Relaxed structures from a DFT study of these cases:
- W on Ga's site with added F near the interface of amorphous SiO2 on amorphous InGaZnO4 (model 2)
- W on Ga's site near the interface of amorphous SiO2 on amorphous InGaZnO4 (model 2)

They can include metastable forms and reference structures, such as a clean host or a free molecule. Learned potentials proposed many of the starting structures, and made any amorphous part.

A periodic cell (FGa19In20O150Si35WZn20, charge +2), relaxed in r2SCAN:
246
Lattice="11 0 0 0 11 0 0 0 26.7144" pbc="T T T"
In 10.985 9.014 0.028
In 8.427 5.853 0.127
O 3.492 9.043 0.084
Zn 9.041 1.163 0.236
O 7.016 1.497 0.188
Zn 10.749 3.526 0.589
O 7.246 3.997 0.589
O 6.665 6.928 0.738
Zn 5.886 0.196 0.909
O 6.756 9.493 0.903
O 9.734 10.527 0.983
Ga 2.545 10.484 1.064
Zn 2.674 7.538 1.191
O 9.709 7.775 1.255
Zn 2.375 2.515 1.693
O 3.946 6.218 1.707
O 4.233 0.023 1.755
O 1.465 9.137 1.804
O 9.611 2.418 1.856
O 1.059 4.053 1.989
O 1.622 0.813 2.136
O 9.11 5.324 2.126
In 8.466 9.219 2.225
Zn 10.583 0.673 2.43
Zn 10.706 6.576 2.355
In 7.914 3.435 2.581
In 5.716 6.638 2.594
O 3.475 3.251 3.046
O 1.474 6.804 2.965
In 2.811 5.201 3.154
O 6.649 1.981 3.368
O 7.473 7.623 3.44
Ga 4.598 10.219 3.402
O 8.973 10.778 3.539
O 6.774 5.053 3.65
Ga 1.69 8.552 3.618
In 0.03 3.524 3.707
O 3.593 8.703 3.71
Ga 8.505 5.98 3.849
O 6.388 10.168 3.77
Zn 4.858 2.346 3.98
Zn 1.961 0.758 4.17
O 0.231 1.596 4.312
Ga 7.409 0.638 4.41
O 9.174 4.055 4.432
O 3.884 0.571 4.454
O 4.44 6.189 4.46
O 10.048 6.765 4.472
O 0.972 9.954 4.613
O 1.53 4.592 5.04
Zn 10.126 0.046 5.134
Zn 6.925 8.65 5.09
Ga 5.78 5.098 5.325
Ga 3.763 7.646 5.489
O 4.652 3.572 5.583
O 1.852 7.721 5.576
O 8.663 1.297 5.663
Ga 2.818 3.584 5.992
O 5.075 8.946 5.978
In 0.288 6.282 6.074
O 6.71 6.696 6.13
O 8.315 9.536 6.12
O 6.199 0.93 6.25
O 2.492 1.766 6.352
In 9.063 3.2 6.409
O 7.079 4.198 6.442
Ga 1.133 9.418 6.449
In 4.352 10.984 6.442
O 0.018 10.906 6.915
O 4.058 6.656 7.149
Zn 6.16 2.66 7.248
O 9.607 5.256 7.18
Zn 7.879 0.352 7.277
Ga 0.924 1.426 7.329
Ga 7.789 5.762 7.332
O 2.734 9.835 7.258
O 10.902 2.938 7.439
Zn 5.669 7.742 7.495
O 10.902 8.286 7.459
Ga 9.088 8.796 7.569
O 2.893 4.066 7.758
O 8.031 2.269 8.168
O 1.11 6.099 8.172
Ga 2.966 5.84 8.333
O 8.237 7.368 8.384
O 4.482 0.565 8.546
Zn 3.381 2.327 8.506
Zn 0.024 4.494 8.599
O 8.42 10.102 8.783
O 1.755 1.293 9.01
O 5.33 3.015 9.037
O 7.212 5.213 9.094
O 5.458 8.702 9.082
Ga 0.682 7.784 9.227
In 3.569 9.668 9.151
O 2.644 7.688 9.622
Ga 8.616 2.725 9.834
Ga 5.69 4.598 9.913
Ga 8.742 6.175 9.873
O 3.835 5.347 10.046
O 0.568 9.555 10.03
Zn 9.904 10.571 9.97
O 9.994 1.529 10.142
O 1.435 3.835 10.098
In 5.339 1.254 10.345
Ga 0.752 1.957 10.347
O 9.557 4.381 10.298
O 10.355 7.074 10.276
In 7.109 8.975 10.267
O 3.66 2.595 10.992
O 3.543 10.6 11.029
O 7.336 2.182 11.103
Ga 3.615 7.183 11.21
O 7.886 7.158 11.212
O 6.159 10.614 11.344
W 2.751 4.076 11.392
O 8.799 9.797 11.507
O 5.967 4.812 11.695
In 1.597 10.158 11.742
O 5.247 7.857 11.86
O 0.948 1.158 11.986
Zn 10.434 4.715 12.136
O 2.935 5.775 12.337
In 9.648 8.016 12.278
In 7.727 0.457 12.428
O 2.674 8.341 12.375
O 1.402 3.782 12.54
Zn 6.777 3.418 12.726
In 6.661 6.483 12.825
In 4.439 9.694 12.755
O 10.753 6.392 12.93
F 3.996 3.676 13.132
Zn 1.375 7.228 13.352
O 0.327 9.171 13.393
O 6.335 1.772 13.554
O 7.907 4.821 13.645
O 10.058 3.454 13.692
O 9.169 0.741 13.798
In 0.655 2.11 13.797
O 2.482 10.621 13.779
O 8.155 7.703 13.858
O 5.618 10.436 14.234
In 3.4 5.171 14.419
O 5.234 6.35 14.455
Si 1.219 9.982 14.526
Si 8.963 4.147 14.7
Si 5.686 0.942 14.809
O 2.072 3.121 14.938
O 0.264 0.233 15.057
Si 9.588 0.06 15.177
O 4.25 1.561 15.242
O 2.136 6.626 15.163
Si 8.195 8.19 15.407
O 9.031 9.577 15.404
O 8.067 3.098 15.537
O 9.768 5.009 15.826
Si 5.332 7.317 15.79
O 4.049 8.307 15.764
O 1.51 9.067 15.815
Si 3.223 2.573 15.918
O 6.635 8.232 15.863
O 6.634 1.037 16.135
O 4.041 4.041 16.18
Si 2.535 7.874 16.17
O 9.247 0.937 16.47
O 8.891 7.276 16.524
Si 7.943 1.879 16.588
O 5.182 6.27 17.024
Si 9.378 5.878 17.155
O 2.602 2.003 17.251
Si 4.732 4.799 17.5
O 2.497 7.559 17.728
O 5.945 3.903 17.98
O 8.233 5.105 17.996
O 7.982 2.428 18.098
O 10.56 6.203 18.205
O 0.522 0.79 18.351
Si 1.795 1.787 18.621
Si 7.433 3.851 18.627
O 3.62 4.845 18.639
O 1.268 3.191 19.213
Si 2.547 7.918 19.316
O 9.826 9.744 19.3
Si 10.756 0.061 19.591
O 2.864 1.085 19.614
O 2.994 9.44 19.576
Si 10.826 6.548 19.783
O 1.095 7.538 19.886
O 3.614 6.998 20.084
O 7.416 3.881 20.229
Si 3.761 5.402 20.174
O 9.819 1.131 20.379
O 0.08 5.131 20.545
O 9.637 7.405 20.486
Si 2.554 10.732 20.455
Si 1.192 3.949 20.649
O 0.957 10.64 20.61
O 5.221 5.15 20.736
Si 9.244 8.971 20.652
O 2.61 4.656 21.007
O 7.652 9.039 20.994
Si 6.465 4.416 21.435
Si 9.329 0.581 21.832
O 0.938 2.802 21.759
O 7.71 0.53 21.927
O 9.796 9.976 21.86
O 3.23 10.863 21.891
Si 7.168 10.006 22.235
O 5.862 3.175 22.275
O 7.238 5.473 22.344
O 5.574 9.881 22.286
O 9.992 1.501 22.977
Si 4.366 10.665 23.006
Si 0.423 2.241 23.18
O 9.564 4.985 23.417
O 8.77 7.406 23.383
O 4.959 1.054 23.582
Si 8.212 5.885 23.566
Si 5.338 2.615 23.677
O 7.771 9.725 23.722
O 1.359 1.208 24.031
O 3.964 3.348 24.205
O 0.439 3.473 24.21
O 3.746 9.836 24.24
O 0.913 5.992 24.272
Si 8.823 8.677 24.384
Si 10.742 4.887 24.491
O 6.491 2.895 24.794
O 3.217 7.289 24.799
O 10.266 9.188 24.826
O 7.545 5.663 24.991
Si 3.959 8.646 25.304
Si 2.034 6.343 25.383
O 5.556 8.382 25.412
Si 1.195 1.255 25.653
Si 3.464 3.51 25.729
O 8.13 8.21 25.808
O 2.718 4.928 25.928
O 10.221 4.91 26.053
O 10.786 1.836 26.212
O 2.392 2.328 26.262
O 1.499 10.788 26.257
Si 6.385 2.96 26.41
Si 6.69 8.268 26.531
O 1.289 7.135 26.586
O 4.763 3.188 26.701

A periodic cell (FGa19In20O150Si35WZn20, charge +3, net moment 1 μB), relaxed in r2SCAN:
246
Lattice="11 0 0 0 11 0 0 0 26.7144" pbc="T T T"
O 4.75 3.184 0.001
In 8.392 5.81 0.098
In 0.024 9.016 0.068
O 3.499 9.054 0.098
Zn 9.032 1.208 0.24
O 7.009 1.491 0.199
Zn 10.75 3.54 0.585
O 7.232 3.984 0.595
O 6.663 6.916 0.751
Zn 5.876 0.181 0.886
O 6.76 9.486 0.911
Ga 2.559 10.492 1.083
O 9.738 10.582 1.056
Zn 2.687 7.541 1.196
O 9.735 7.842 1.309
Zn 2.358 2.519 1.688
O 3.941 6.202 1.704
O 4.245 0.027 1.778
O 1.48 9.149 1.823
O 9.604 2.426 1.851
O 1.052 4.056 1.991
O 9.104 5.345 2.11
O 1.628 0.816 2.174
In 8.427 9.196 2.259
Zn 10.703 6.585 2.367
Zn 10.586 0.686 2.488
In 7.911 3.436 2.583
In 5.708 6.618 2.597
O 1.478 6.815 2.963
O 3.429 3.235 3.079
In 2.798 5.201 3.151
O 6.645 1.994 3.394
Ga 4.632 10.207 3.414
O 7.462 7.613 3.45
O 9.038 10.782 3.521
O 6.775 5.044 3.648
Ga 1.705 8.555 3.632
In 0.035 3.531 3.716
O 3.616 8.696 3.714
Ga 8.505 5.974 3.847
O 6.442 10.171 3.777
Zn 4.84 2.341 3.969
O 0.161 1.554 4.231
Zn 1.967 0.784 4.262
O 9.169 4.048 4.422
O 3.927 0.549 4.478
Ga 7.344 0.678 4.49
O 4.439 6.169 4.457
O 10.051 6.752 4.469
O 0.969 9.955 4.631
O 1.519 4.596 5.032
Zn 6.955 8.627 5.117
Zn 10.075 10.928 5.195
Ga 5.779 5.085 5.324
Ga 3.781 7.631 5.489
O 4.656 3.548 5.591
O 1.871 7.72 5.572
O 8.686 1.274 5.667
Ga 2.808 3.565 5.966
O 5.106 8.929 5.975
O 8.438 9.519 6.037
In 0.293 6.286 6.08
O 6.714 6.693 6.122
O 2.371 1.758 6.191
O 6.24 0.914 6.253
In 9.062 3.211 6.405
O 7.082 4.196 6.434
Ga 1.158 9.411 6.461
In 4.396 10.947 6.458
O 0.025 10.904 6.919
O 4.069 6.63 7.142
O 9.608 5.264 7.172
Zn 7.917 0.399 7.336
Ga 0.912 1.444 7.323
Zn 6.147 2.675 7.252
Ga 7.795 5.768 7.326
O 2.757 9.835 7.257
O 10.892 2.953 7.426
Zn 5.669 7.718 7.513
O 10.928 8.281 7.456
Ga 9.114 8.796 7.559
O 2.891 4.027 7.734
O 8.031 2.288 8.163
O 1.124 6.086 8.165
Ga 2.973 5.805 8.321
O 8.235 7.383 8.363
O 4.486 0.591 8.532
Zn 3.4 2.358 8.582
Zn 0.015 4.499 8.613
O 8.432 10.105 8.751
O 1.768 1.308 8.98
O 5.349 3.025 9.04
O 7.211 5.233 9.082
O 5.467 8.743 9.055
Ga 0.703 7.783 9.233
In 3.566 9.683 9.166
O 2.653 7.697 9.617
Ga 8.625 2.726 9.84
Ga 5.699 4.611 9.917
Ga 8.744 6.184 9.866
O 3.838 5.343 10.025
O 0.581 9.563 10.018
Zn 9.907 10.567 9.974
O 10.01 1.527 10.092
O 1.437 3.834 10.088
Ga 0.763 1.957 10.335
O 9.558 4.384 10.288
O 10.355 7.083 10.255
In 7.098 8.971 10.277
In 5.353 1.26 10.356
O 3.658 2.594 10.962
O 3.544 10.613 11.033
O 7.348 2.176 11.102
Ga 3.617 7.187 11.208
O 7.887 7.16 11.205
O 6.159 10.615 11.339
W 2.75 4.078 11.393
O 8.795 9.797 11.489
O 5.974 4.814 11.695
In 1.595 10.159 11.745
O 5.254 7.866 11.839
O 0.944 1.16 11.974
Zn 10.425 4.715 12.146
O 2.945 5.772 12.324
In 9.648 8.021 12.279
In 7.712 0.445 12.449
O 2.678 8.341 12.374
O 1.4 3.779 12.529
Zn 6.794 3.425 12.732
In 6.664 6.487 12.827
In 4.431 9.693 12.768
O 10.761 6.399 12.908
F 3.985 3.669 13.109
Zn 1.377 7.232 13.362
O 0.327 9.173 13.384
O 6.325 1.782 13.549
O 7.925 4.83 13.632
O 10.064 3.455 13.693
O 9.179 0.742 13.786
In 0.653 2.104 13.797
O 8.156 7.712 13.849
O 2.482 10.62 13.775
O 5.638 10.445 14.218
In 3.399 5.155 14.424
O 5.229 6.344 14.443
Si 1.218 9.981 14.526
Si 8.969 4.153 14.702
Si 5.686 0.949 14.809
O 2.08 3.118 14.924
O 0.265 0.233 15.053
Si 9.588 0.066 15.173
O 4.245 1.549 15.245
O 2.138 6.62 15.155
Si 8.195 8.194 15.403
O 9.022 9.587 15.396
O 8.06 3.105 15.526
O 4.048 8.303 15.749
O 9.772 5.012 15.828
Si 5.329 7.31 15.783
O 1.507 9.058 15.806
Si 3.216 2.564 15.921
O 6.633 8.223 15.852
O 6.638 1.044 16.13
O 4.038 4.03 16.182
Si 2.536 7.868 16.167
O 9.251 0.952 16.459
O 8.902 7.284 16.513
Si 7.944 1.89 16.585
O 5.175 6.263 17.012
O 2.577 1.996 17.245
Si 9.375 5.884 17.156
Si 4.728 4.794 17.503
O 2.498 7.555 17.723
O 5.94 3.898 17.983
O 8.215 5.119 17.981
O 7.989 2.44 18.093
O 10.547 6.203 18.216
O 0.505 0.79 18.363
Si 1.782 1.785 18.625
Si 7.431 3.86 18.623
O 3.616 4.848 18.64
O 1.263 3.191 19.219
Si 2.541 7.919 19.312
O 9.814 9.743 19.324
Si 10.746 0.061 19.606
O 2.854 1.085 19.616
O 2.986 9.443 19.566
Si 10.823 6.549 19.792
O 1.088 7.545 19.879
O 3.604 7.002 20.085
O 7.421 3.894 20.226
Si 3.76 5.407 20.174
O 9.81 1.128 20.402
O 9.639 7.402 20.511
Si 2.547 10.729 20.453
O 0.086 5.135 20.556
O 0.95 10.637 20.62
Si 1.196 3.951 20.654
O 5.225 5.167 20.731
Si 9.244 8.966 20.677
O 2.617 4.652 21.012
O 7.653 9.029 21.027
Si 6.475 4.447 21.427
O 0.941 2.806 21.77
Si 9.329 0.577 21.856
O 9.794 9.971 21.892
O 3.221 10.847 21.893
O 7.71 0.523 21.967
O 5.879 3.218 22.292
O 7.261 5.52 22.314
O 5.57 9.877 22.307
Si 7.164 10 22.259
O 9.996 1.5 22.998
Si 4.359 10.673 23.005
Si 0.427 2.243 23.186
O 9.563 4.973 23.417
O 8.833 7.408 23.427
O 4.946 1.075 23.558
Si 8.224 5.895 23.552
Si 5.333 2.63 23.671
O 7.751 9.705 23.755
O 1.362 1.208 24.045
O 3.961 3.36 24.215
O 0.448 3.474 24.224
O 0.905 6.003 24.284
O 3.753 9.861 24.264
Si 8.821 8.685 24.417
Si 10.743 4.886 24.489
O 6.481 2.886 24.804
O 3.211 7.304 24.812
O 10.235 9.262 24.902
O 7.522 5.661 24.962
Si 3.96 8.659 25.31
Si 2.031 6.351 25.389
O 5.556 8.38 25.426
Si 1.189 1.258 25.661
Si 3.456 3.517 25.735
O 8.137 8.18 25.835
O 2.71 4.936 25.94
O 10.21 4.915 26.051
O 10.78 1.838 26.224
O 2.383 2.333 26.278
O 1.49 10.797 26.29
Si 6.367 2.949 26.414
Si 6.689 8.254 26.54
O 1.288 7.144 26.599

A periodic cell (FGa19In20O150Si35WZn20, charge +2), relaxed in r2SCAN:
246
Lattice="11 0 0 0 11 0 0 0 26.7144" pbc="T T T"
In 10.97 9.038 0.032
In 8.398 5.849 0.109
O 3.482 9.061 0.086
Zn 9.021 1.185 0.232
O 6.995 1.499 0.184
Zn 10.733 3.545 0.592
O 7.235 3.997 0.575
O 6.65 6.933 0.733
Zn 5.868 0.197 0.906
O 6.747 9.501 0.899
O 9.718 10.554 0.984
Ga 2.533 10.502 1.062
Zn 2.658 7.556 1.189
O 9.705 7.812 1.268
Zn 2.361 2.545 1.686
O 3.934 6.247 1.717
O 4.216 0.044 1.759
O 1.459 9.156 1.808
O 9.591 2.438 1.851
O 1.042 4.077 1.993
O 1.604 0.84 2.122
O 9.091 5.35 2.113
In 8.457 9.249 2.23
Zn 10.698 6.596 2.345
Zn 10.562 0.705 2.426
In 7.902 3.461 2.583
In 5.705 6.676 2.595
O 3.471 3.284 3.027
O 1.462 6.822 2.973
In 2.806 5.228 3.169
O 6.632 2.018 3.382
O 7.461 7.659 3.438
Ga 4.58 10.251 3.413
O 8.954 10.816 3.545
O 6.762 5.088 3.644
Ga 1.682 8.569 3.621
In 0.029 3.555 3.722
O 3.583 8.732 3.724
Ga 8.496 6.013 3.836
O 6.371 10.2 3.768
Zn 4.838 2.382 3.978
Zn 1.941 0.767 4.14
O 0.231 1.624 4.317
Ga 7.387 0.672 4.424
O 9.167 4.086 4.428
O 3.854 0.608 4.455
O 4.429 6.224 4.47
O 10.038 6.793 4.466
O 0.958 9.975 4.609
Zn 10.108 0.091 5.135
O 1.533 4.613 5.057
Zn 6.909 8.691 5.092
Ga 5.773 5.141 5.321
Ga 3.758 7.681 5.507
O 4.641 3.608 5.596
O 1.847 7.744 5.586
O 8.65 1.347 5.67
Ga 2.812 3.622 6.044
O 5.056 8.991 5.997
In 0.276 6.311 6.075
O 6.706 6.755 6.118
O 8.292 9.588 6.126
O 6.186 0.945 6.226
O 2.508 1.803 6.422
In 9.06 3.248 6.421
O 7.076 4.252 6.427
Ga 1.119 9.45 6.444
In 4.312 0.039 6.45
O 0.002 10.94 6.908
Zn 6.136 2.687 7.165
O 9.611 5.296 7.17
O 4.072 6.679 7.169
Zn 7.87 0.409 7.286
Ga 7.81 5.829 7.293
O 2.711 9.861 7.266
Ga 0.908 1.451 7.351
O 10.899 2.975 7.439
Zn 5.675 7.795 7.506
O 10.889 8.329 7.454
Ga 9.087 8.861 7.568
O 2.861 4.128 7.806
O 8.011 2.324 8.173
O 1.09 6.154 8.179
Ga 2.944 5.914 8.363
O 8.243 7.423 8.377
O 4.456 0.58 8.547
Zn 3.309 2.364 8.582
Zn 0.095 4.5 8.629
O 8.432 10.164 8.791
O 5.305 3.021 8.935
O 7.179 5.298 9.038
O 1.671 1.323 9.056
O 5.464 8.724 9.116
In 3.569 9.692 9.15
Ga 0.666 7.834 9.222
Ga 5.608 4.656 9.641
O 2.65 7.701 9.602
Ga 8.535 2.808 9.855
Ga 8.727 6.242 9.865
O 0.579 9.601 10.024
Zn 9.927 10.647 9.971
O 3.902 5.379 10.063
O 9.906 1.61 10.239
O 1.349 3.881 10.195
In 5.305 1.267 10.345
O 9.492 4.461 10.277
O 10.339 7.144 10.279
In 7.128 9.057 10.278
Ga 0.689 2.068 10.384
O 3.625 2.587 10.87
O 3.575 10.644 11.026
O 7.203 2.308 11.117
Ga 3.605 7.236 11.208
O 7.883 7.219 11.23
O 6.196 10.669 11.38
W 2.823 4.085 11.506
F 6.151 4.935 11.451
O 8.82 9.872 11.515
In 1.61 10.244 11.731
O 5.245 7.859 11.892
O 0.905 1.204 11.997
Zn 10.468 4.793 12.05
O 2.784 5.891 12.263
In 9.69 8.092 12.27
O 2.679 8.427 12.346
In 7.8 0.607 12.375
O 1.47 3.77 12.621
In 4.436 9.734 12.771
Zn 6.322 3.446 12.879
O 4.23 3.908 12.892
O 10.748 6.436 12.916
In 6.707 6.634 12.892
Zn 1.411 7.224 13.301
O 0.324 9.225 13.362
O 6.332 1.693 13.592
O 9.96 3.578 13.611
O 7.652 4.812 13.612
O 9.273 0.84 13.769
In 0.518 2.149 13.796
O 2.493 10.647 13.78
O 8.222 7.743 13.9
O 5.571 10.373 14.322
In 3.457 5.144 14.36
O 5.254 6.401 14.447
Si 1.228 9.996 14.512
Si 8.818 4.202 14.615
Si 5.681 0.881 14.861
O 2.043 3.045 14.913
O 0.287 0.234 15.091
O 2.191 6.603 15.111
Si 9.616 0.129 15.169
O 4.269 1.562 15.272
Si 8.209 8.262 15.442
O 8.961 9.69 15.39
O 7.99 3.108 15.467
O 9.578 5.107 15.74
Si 5.33 7.329 15.808
O 4.052 8.319 15.795
O 1.504 9.03 15.766
Si 3.19 2.547 15.911
O 6.649 8.222 15.895
Si 2.535 7.848 16.14
O 6.657 1.01 16.167
O 3.989 4.033 16.169
O 9.281 1.043 16.437
Si 7.936 1.924 16.566
O 8.954 7.409 16.576
O 5.159 6.25 17.01
Si 9.301 5.933 17.126
O 2.584 1.988 17.256
Si 4.681 4.786 17.487
O 2.457 7.522 17.696
O 8.106 5.204 17.941
O 5.888 3.879 17.971
O 8.002 2.517 18.058
O 10.504 6.124 18.188
O 0.497 0.774 18.349
Si 1.77 1.772 18.62
Si 7.386 3.909 18.595
O 3.579 4.846 18.633
O 1.241 3.178 19.209
Si 2.497 7.901 19.279
O 9.792 9.734 19.292
O 2.94 9.426 19.531
Si 10.729 0.046 19.587
O 2.833 1.071 19.619
Si 10.779 6.518 19.756
O 1.04 7.521 19.835
O 3.558 6.997 20.073
O 7.391 3.933 20.198
Si 3.723 5.403 20.167
O 9.795 1.119 20.376
Si 2.522 10.707 20.439
O 0.05 5.118 20.541
O 9.594 7.386 20.456
Si 1.164 3.938 20.642
Si 9.213 8.954 20.641
O 0.925 10.618 20.608
O 5.186 5.169 20.731
O 2.58 4.646 21.003
O 7.624 9.025 20.994
Si 6.444 4.449 21.418
Si 9.309 0.566 21.829
O 0.911 2.79 21.752
O 7.689 0.519 21.922
O 9.769 9.958 21.852
O 3.203 10.813 21.875
Si 7.148 9.997 22.234
O 5.861 3.202 22.264
O 7.223 5.506 22.322
O 5.555 9.872 22.289
O 9.973 1.484 22.975
Si 4.343 10.665 22.992
Si 0.399 2.237 23.175
O 9.544 4.991 23.408
O 8.771 7.414 23.381
O 4.926 1.074 23.529
Si 8.196 5.898 23.552
Si 5.321 2.627 23.656
O 7.752 9.723 23.723
O 1.342 1.214 24.03
O 3.953 3.364 24.194
O 0.413 3.477 24.197
O 3.738 9.861 24.25
O 0.896 5.998 24.271
Si 8.813 8.685 24.384
Si 10.723 4.893 24.482
O 6.472 2.884 24.782
O 3.196 7.31 24.797
O 10.25 9.208 24.829
O 7.517 5.669 24.971
Si 3.946 8.662 25.305
Si 2.016 6.358 25.38
O 5.543 8.39 25.412
Si 1.179 1.27 25.652
Si 3.452 3.525 25.718
O 8.12 8.206 25.805
O 2.708 4.944 25.921
O 10.199 4.918 26.044
O 10.773 1.854 26.213
O 2.378 2.344 26.253
O 1.484 10.803 26.257
Si 6.368 2.961 26.399
Si 6.679 8.275 26.528
O 1.272 7.147 26.587
O 4.749 3.2 26.691

A periodic cell (FGa19In20O150Si35WZn20, charge +2), relaxed in HSE06:
246
Lattice="11 0 0 0 11 0 0 0 26.7144" pbc="T T T"
In 8.322 5.737 0.032
O 3.49 9.129 0.021
In 10.978 9.075 0.033
Zn 8.989 1.189 0.191
O 6.952 1.45 0.162
Zn 10.696 3.543 0.588
O 7.198 3.947 0.563
O 6.662 6.9 0.707
Zn 5.841 0.113 0.846
O 6.78 9.458 0.909
Ga 2.534 10.55 1.041
O 9.719 10.589 0.973
Zn 2.683 7.629 1.159
O 9.783 7.901 1.323
Zn 2.333 2.627 1.664
O 3.956 6.344 1.713
O 4.212 0.053 1.756
O 9.513 2.444 1.783
O 1.503 9.194 1.802
O 0.975 4.127 1.991
O 9.042 5.389 2.046
O 1.603 0.9 2.077
In 8.507 9.271 2.235
Zn 10.739 6.566 2.261
Zn 10.536 0.78 2.388
In 7.897 3.494 2.587
In 5.726 6.731 2.581
O 3.486 3.392 2.941
O 1.472 6.86 2.986
In 2.854 5.316 3.173
O 6.604 2.088 3.391
O 7.442 7.727 3.445
Ga 4.539 10.353 3.444
O 8.924 10.855 3.537
O 6.76 5.15 3.645
Ga 1.655 8.621 3.626
In 0.071 3.643 3.771
Ga 8.478 6.07 3.766
O 3.547 8.848 3.787
O 6.306 10.269 3.855
Zn 4.801 2.484 3.973
Zn 1.891 0.775 4.07
O 0.216 1.693 4.255
Ga 7.383 0.723 4.367
O 9.174 4.122 4.388
O 4.434 6.343 4.43
O 10.028 6.814 4.381
O 3.792 0.714 4.468
O 0.878 10.044 4.574
Zn 10.092 0.23 5.132
O 1.548 4.665 5.059
Zn 6.841 8.744 5.139
Ga 5.736 5.23 5.317
O 4.584 3.733 5.544
Ga 3.72 7.778 5.499
O 8.577 1.41 5.643
O 1.795 7.872 5.557
In 0.238 6.396 5.966
Ga 2.812 3.727 6.117
O 5.003 9.074 6.125
O 6.625 6.802 6.155
O 8.199 9.661 6.19
O 6.098 1.061 6.336
In 9.009 3.309 6.391
O 7.034 4.291 6.418
Ga 1.035 9.559 6.423
In 4.254 0.159 6.47
O 2.545 1.917 6.575
O 0.005 0.096 6.903
O 9.509 5.37 7.138
O 3.98 6.704 7.077
O 2.623 10.029 7.246
Zn 7.803 0.426 7.272
Zn 6.158 2.782 7.267
Ga 7.713 5.855 7.327
Ga 0.898 1.58 7.437
O 10.869 3.085 7.377
O 10.772 8.462 7.418
Zn 5.528 7.788 7.581
Ga 8.952 8.879 7.625
O 2.935 4.223 7.874
O 1.007 6.238 7.901
O 8.048 2.303 8.176
Ga 2.845 6.025 8.329
O 8.08 7.461 8.418
Zn 10.961 4.641 8.538
O 4.435 0.596 8.649
Zn 3.376 2.443 8.633
O 8.271 10.129 8.887
O 5.363 3.082 9.065
O 7.182 5.263 9.073
Ga 0.596 7.828 9.097
In 3.401 9.786 9.122
O 1.637 1.608 9.168
O 2.543 7.731 9.384
O 5.165 8.428 9.382
Ga 8.648 2.692 9.85
Ga 8.704 6.171 9.841
Ga 5.707 4.66 9.983
O 1.482 4.933 9.982
O 0.56 9.561 9.998
Zn 9.823 10.47 10.049
O 4.003 5.6 10.139
O 9.531 4.356 10.23
O 10.294 7.105 10.152
In 5.55 1.308 10.254
O 9.926 1.431 10.309
In 7.022 8.894 10.408
Ga 0.684 1.691 10.678
Ga 4.003 7.421 10.793
O 3.598 2.88 10.878
O 7.361 2.149 11.118
O 3.48 10.416 11.079
W 2.545 4.262 11.197
O 7.932 7.087 11.256
O 6.171 10.651 11.333
O 8.781 9.684 11.598
O 6.119 4.793 11.729
O 1.064 3.254 11.793
In 1.626 9.763 11.78
O 5.468 7.929 11.942
Zn 10.367 4.575 12.068
O 2.802 7.966 12.143
O 0.888 0.686 12.169
In 9.681 7.889 12.304
In 7.81 0.424 12.439
O 2.73 5.271 12.659
O 10.816 6.252 12.79
In 4.506 9.648 12.789
Zn 6.679 3.368 12.91
In 6.767 6.411 12.893
Zn 1.506 6.954 13.295
O 0.462 8.88 13.444
O 6.486 1.598 13.637
O 10.198 3.394 13.741
F 4.787 3.613 13.685
O 8.006 4.72 13.699
O 9.309 0.644 13.803
In 0.656 1.928 13.779
O 2.639 10.224 13.821
O 8.247 7.593 13.931
O 5.705 10.29 14.287
In 3.682 5.074 14.509
O 5.35 6.4 14.483
O 2.271 2.889 14.639
Si 1.321 9.738 14.574
Si 9.066 4.048 14.736
Si 5.806 0.779 14.883
O 0.385 0.024 15.04
O 2.325 6.511 15.157
Si 9.707 10.944 15.181
O 4.37 1.366 15.371
O 9.106 9.489 15.425
O 8.179 2.976 15.549
Si 8.285 8.099 15.47
Si 3.261 2.414 15.823
O 9.851 4.908 15.874
Si 5.428 7.258 15.881
O 4.141 8.228 15.943
O 1.557 8.883 15.908
O 6.747 8.142 15.993
O 6.78 0.882 16.187
Si 2.624 7.72 16.232
O 4.004 3.879 16.256
O 9.396 0.852 16.459
Si 8.072 1.761 16.602
O 9.013 7.193 16.565
O 5.249 6.087 17
O 2.408 1.927 17.068
Si 9.437 5.776 17.19
Si 4.769 4.641 17.526
O 2.53 7.353 17.777
O 5.989 3.741 17.983
O 8.247 5.016 17.978
O 8.09 2.336 18.102
O 0.486 0.71 18.323
O 10.592 6.079 18.266
Si 1.769 1.698 18.521
Si 7.486 3.741 18.613
O 3.675 4.752 18.667
O 1.311 3.095 19.19
Si 2.573 7.804 19.337
O 9.845 9.657 19.312
O 2.893 0.965 19.429
O 3.036 9.329 19.536
Si 10.774 10.976 19.581
Si 10.865 6.465 19.826
O 1.114 7.477 19.912
O 3.615 6.898 20.149
O 7.465 3.788 20.214
Si 3.803 5.308 20.194
O 9.853 1.053 20.371
Si 2.6 10.66 20.351
O 9.678 7.328 20.523
Si 1.247 3.848 20.629
O 0.156 5.05 20.573
O 1.009 10.567 20.556
O 5.28 5.09 20.71
Si 9.281 8.894 20.669
O 2.673 4.519 21.013
O 7.691 8.966 21.004
Si 6.524 4.367 21.403
O 0.962 2.707 21.73
Si 9.357 0.52 21.821
O 3.293 10.856 21.774
O 7.741 0.467 21.899
O 9.832 9.92 21.862
O 5.605 9.847 22.246
Si 7.197 9.953 22.218
O 5.914 3.157 22.274
O 7.301 5.464 22.255
Si 4.387 10.644 22.925
O 9.992 1.465 22.958
Si 0.419 2.212 23.156
O 9.578 4.98 23.387
O 8.798 7.389 23.375
O 4.955 1.035 23.516
Si 8.226 5.873 23.506
Si 5.337 2.589 23.648
O 7.778 9.69 23.716
O 1.345 1.196 24.026
O 3.963 3.325 24.167
O 0.438 3.47 24.155
O 3.757 9.812 24.15
O 0.917 5.988 24.278
Si 8.834 8.652 24.382
Si 10.748 4.88 24.465
O 6.471 2.849 24.784
O 3.222 7.303 24.797
O 10.259 9.183 24.838
O 7.494 5.631 24.894
Si 3.965 8.671 25.264
Si 2.04 6.356 25.379
O 5.561 8.408 25.42
Si 1.163 1.284 25.639
Si 3.45 3.51 25.682
O 8.139 8.156 25.795
O 2.742 4.941 25.895
O 10.185 4.906 26.01
O 10.757 1.867 26.182
O 2.356 2.361 26.228
O 1.464 10.822 26.252
Si 6.336 2.907 26.393
Si 6.705 8.249 26.521
O 1.3 7.147 26.583
O 4.727 3.164 26.666
